Relaxed point defects in AlGa3As4 (P-43m)

Each is one defect in a periodic cell, named by the atoms that it adds and removes. Nearby atoms may have rearranged, and its site needn't be the most stable one. Unless it was free, the lattice is the bulk crystal's, which may come from another functional.

As in place of one Al atom (Al11As49Ga36, charge +2), relaxed in r2SCAN+rVV10:
96
Lattice="5.6514 11.3027 5.6514 5.6514 5.6514 -11.3027 -5.6514 11.3027 -5.6514" pbc="T T T"
Ga 0.068 14.107 -14.104
As 1.421 15.544 -12.692
As 4.234 23.997 -12.717
Al 0.004 11.307 -11.296
Ga 2.842 14.123 -11.282
Ga -2.807 14.151 -11.311
Al 0.009 16.959 -11.285
Al 5.652 16.951 -11.3
Ga 2.823 19.776 -11.294
Al 5.65 22.585 -11.302
Ga 2.805 8.504 -11.246
As 4.235 9.919 -9.884
As 1.409 12.721 -9.891
As -1.408 15.552 -9.887
As 4.239 15.556 -9.885
As 1.412 18.376 -9.884
As 4.235 21.195 -9.888
Ga 2.809 5.718 -8.459
Ga -0.009 8.499 -8.46
Ga 5.596 8.499 -8.452
Ga 2.82 11.324 -8.46
Ga -2.808 11.369 -8.494
Ga 0.02 14.15 -8.479
Ga 5.633 14.119 -8.484
Ga 8.447 16.899 -8.505
Ga 2.824 16.96 -8.471
Ga 5.643 19.779 -8.47
Ga 2.83 22.609 -8.481
As 1.416 9.9 -7.062
As 7.07 9.882 -7.074
As -1.385 12.723 -7.066
As 4.242 12.722 -7.053
As 7.037 15.546 -7.068
As 1.412 15.562 -7.053
As 4.234 18.374 -7.059
As 1.414 21.202 -7.073
As 7.068 21.191 -7.067
As 4.242 24.032 -7.077
As 4.239 7.072 -7.037
Al 5.661 11.305 -5.658
Ga 2.822 14.134 -5.653
Ga 8.455 14.112 -5.709
Ga -2.801 14.151 -5.708
Ga 2.817 19.785 -5.656
Al 0.007 5.655 -5.65
Ga -2.802 8.458 -5.589
Ga 2.825 8.499 -5.634
Al 0.018 11.307 -5.645
Al -0.011 16.957 -5.642
Al 5.631 16.956 -5.647
As 1.413 7.071 -4.245
As -1.388 9.891 -4.234
As 4.248 9.91 -4.238
As -4.216 12.737 -4.218
As 1.417 12.724 -4.239
As 7.075 12.733 -4.24
As -1.424 15.532 -4.233
As 4.228 15.55 -4.237
As 9.88 15.53 -4.227
As 1.409 18.383 -4.229
As 7.036 18.38 -4.238
As 4.219 21.203 -4.233
Ga 0.057 2.851 -2.849
Ga -2.807 5.648 -2.808
Ga 2.841 5.673 -2.834
Ga 0.021 8.472 -2.811
Ga 5.649 8.483 -2.828
Ga -2.795 11.249 -2.798
Ga 2.831 11.31 -2.827
Ga 0.007 14.125 -2.827
Ga 5.646 14.134 -2.833
Ga 2.819 16.956 -2.821
Ga -0.063 19.76 -2.848
As 1.419 4.267 -1.42
As -1.405 7.073 -1.407
As 4.247 7.07 -1.411
As 1.415 9.907 -1.414
As -1.416 12.728 -1.415
As 4.243 12.724 -1.417
As 1.413 15.543 -1.415
As 7.072 15.551 -1.433
As 4.226 18.38 -1.412
As 1.423 21.181 -1.426
As 0.001 0.012 0.001
Al 0.004 5.663 0.002
Ga 2.814 8.469 -0.021
Al 5.652 11.304 -0.019
Ga 2.831 14.128 -0.006
As 1.409 7.075 1.408
As 4.232 9.895 1.385
As 1.415 12.732 1.415
As 7.065 12.727 1.381
As 4.237 15.54 1.415
As 1.416 18.343 1.411
Ga 2.809 5.645 2.811
As 4.212 12.741 4.211

As in place of one Ga atom (Al12As49Ga35, charge +2), relaxed in r2SCAN+rVV10:
96
Lattice="5.6514 11.3027 5.6514 5.6514 5.6514 -11.3027 -5.6514 11.3027 -5.6514" pbc="T T T"
Ga 2.849 16.933 -14.065
As 4.237 12.709 -12.705
As 1.412 15.521 -12.715
As 4.23 24.013 -12.707
Al -0.006 11.299 -11.293
Ga 2.841 14.126 -11.286
Al 0.056 16.936 -11.283
Ga 2.861 19.725 -11.266
As 4.2 9.913 -9.913
As 1.413 12.716 -9.894
As -1.421 15.56 -9.907
As 4.24 15.552 -9.885
As 1.412 18.37 -9.87
As 4.233 21.208 -9.889
As 5.65 8.492 -8.474
Ga -2.836 11.314 -8.478
Ga 0.003 14.142 -8.472
Ga 5.652 14.145 -8.472
Ga 2.838 16.955 -8.459
Ga 0.004 19.786 -8.457
Ga 5.651 19.771 -8.475
Ga 2.822 22.605 -8.466
Ga 5.648 25.41 -8.478
Ga 2.797 11.334 -8.418
As 4.223 7.057 -7.055
As 1.379 9.902 -7.063
As -1.426 12.727 -7.06
As 4.239 12.739 -7.056
As 1.413 15.552 -7.062
As 7.063 15.553 -7.065
As 4.24 18.378 -7.056
As 1.412 21.203 -7.057
As 7.065 21.211 -7.063
As 4.24 24.016 -7.059
As 7.095 9.908 -7.046
Al -0.001 5.659 -5.66
Ga 8.458 14.12 -5.662
Ga -2.805 14.186 -5.669
Al 5.635 16.944 -5.657
Al 11.245 16.935 -5.668
Ga 8.439 19.725 -5.682
Ga -2.834 8.478 -5.643
Ga 2.801 8.542 -5.63
Al -0.014 11.321 -5.635
Al 5.602 11.317 -5.632
Ga 2.816 14.143 -5.636
Al 0.018 16.971 -5.648
Ga 2.821 19.784 -5.646
As 1.417 7.074 -4.255
As 7.066 12.702 -4.252
As -1.427 9.902 -4.235
As 4.234 9.899 -4.216
As -4.229 12.706 -4.246
As 1.409 12.722 -4.237
As -1.39 15.549 -4.24
As 4.233 15.549 -4.233
As 9.881 15.524 -4.24
As 1.41 18.387 -4.227
As 7.033 18.371 -4.242
As 4.227 21.205 -4.235
Ga 8.45 16.935 -2.88
Ga -2.823 5.654 -2.831
Ga 2.84 5.673 -2.829
Ga 0.008 8.482 -2.815
Ga 2.825 11.326 -2.809
Ga 0.02 14.136 -2.816
Ga 5.652 14.127 -2.838
Ga 2.824 16.965 -2.822
Ga -0.011 19.789 -2.817
Ga 5.624 19.783 -2.825
As 1.414 4.246 -1.438
As 4.245 7.07 -1.405
As 1.419 9.899 -1.414
As -1.385 12.715 -1.405
As 4.25 12.731 -1.407
As 1.42 15.552 -1.409
As 7.07 15.554 -1.415
As 4.231 18.377 -1.405
As 1.413 21.212 -1.398
Al 0.049 5.668 -0.018
Ga 2.839 8.492 -0.004
Al 0.018 11.295 0.014
Al 5.651 11.308 0.002
Ga 2.832 14.135 0.001
Ga 8.477 14.128 -0.008
Al 0.002 16.948 -0.002
As 1.409 7.089 1.407
As 4.24 9.901 1.414
As 1.415 12.727 1.41
As 7.062 12.726 1.405
As 4.24 15.557 1.406
As 1.407 18.366 1.408
Ga 2.852 5.681 2.77
Ga 2.817 11.299 2.815
Ga 5.649 14.133 2.805
As 4.237 12.722 4.22

Ga in place of one As atom (Al12As47Ga37, charge -2), relaxed in r2SCAN+rVV10:
96
Lattice="5.6514 11.3027 5.6514 5.6514 5.6514 -11.3027 -5.6514 11.3027 -5.6514" pbc="T T T"
Ga 2.749 17.02 -14.198
Ga -0.001 14.148 -14.123
As 1.433 15.54 -12.715
Ga 2.857 8.476 -11.299
Al 5.645 11.268 -11.308
Ga -2.827 14.121 -11.295
Ga 2.807 14.116 -11.314
Al -0.009 16.94 -11.326
Ga 2.824 19.78 -11.33
As 4.236 9.895 -9.862
As 1.409 12.713 -9.905
As -1.414 15.546 -9.892
As 4.237 15.532 -9.904
As 1.404 18.366 -9.906
As 4.232 21.194 -9.894
Ga 2.85 5.651 -8.468
Ga 5.713 8.406 -8.529
Ga 0.007 8.471 -8.479
Ga -2.814 11.304 -8.452
Ga 2.808 11.295 -8.499
Ga -0.003 14.107 -8.5
Ga 5.64 14.111 -8.478
Ga 2.827 16.952 -8.493
Ga 5.659 19.779 -8.485
Ga 2.824 22.609 -8.478
As 1.408 9.893 -7.063
As 7.038 9.904 -7.057
As -1.394 12.738 -7.072
As 4.224 12.701 -7.061
As 1.409 15.538 -7.088
As 7.06 15.533 -7.073
As 4.249 18.362 -7.071
As 1.412 21.192 -7.067
As 7.071 21.187 -7.068
As 4.242 24.014 -7.063
As 4.231 7.084 -7.047
Ga -2.817 8.499 -5.651
Ga 2.804 8.455 -5.655
Al -0.027 11.288 -5.658
Ga 2.814 14.124 -5.656
Al 0.006 16.94 -5.656
Al 5.661 16.947 -5.651
Ga 2.841 19.781 -5.654
Al 5.659 22.597 -5.656
Al -5.631 11.295 -5.633
Al 5.644 11.289 -5.644
Ga -2.881 14.057 -5.591
Ga 8.46 14.106 -5.64
Ga -4.276 12.696 -4.276
As 9.865 15.521 -4.259
As -1.407 15.553 -4.266
As 1.422 18.358 -4.273
As 1.398 7.064 -4.243
As -1.414 9.891 -4.215
As 4.212 9.888 -4.242
As 1.394 12.714 -4.247
As 7.031 12.707 -4.232
As 4.238 15.54 -4.24
As 7.071 18.364 -4.244
As 4.243 21.199 -4.241
Ga 0.005 2.825 -2.797
Ga 2.802 5.646 -2.841
Ga -2.826 5.659 -2.826
Ga -0.01 8.465 -2.842
Ga 5.644 8.474 -2.836
Ga 2.809 11.302 -2.822
Ga -0.029 14.128 -2.827
Ga 5.65 14.129 -2.811
Ga -2.825 16.927 -2.825
Ga 2.826 16.957 -2.827
Ga 0.014 19.756 -2.842
As 1.44 4.245 -1.416
As -1.405 7.06 -1.405
As 4.242 7.051 -1.426
As 1.4 9.881 -1.411
As -1.416 12.696 -1.415
As 4.233 12.712 -1.403
As 1.408 15.544 -1.42
As 7.064 15.546 -1.408
As -1.417 18.361 -1.417
As 4.241 18.363 -1.411
As 1.395 21.172 -1.44
Ga 2.825 8.46 -0.007
Al -0.012 11.311 -0.01
Al 5.652 11.295 0.01
Ga 2.818 14.129 0.007
Al 5.648 16.947 0.006
Al 0.001 16.956 0.002
As 1.403 7.052 1.405
As 4.232 9.881 1.41
As 1.403 12.702 1.401
As 7.06 12.71 1.419
As 4.237 15.538 1.418
As 1.41 18.377 1.407
Ga 2.826 11.314 2.826
As 4.239 12.69 4.236
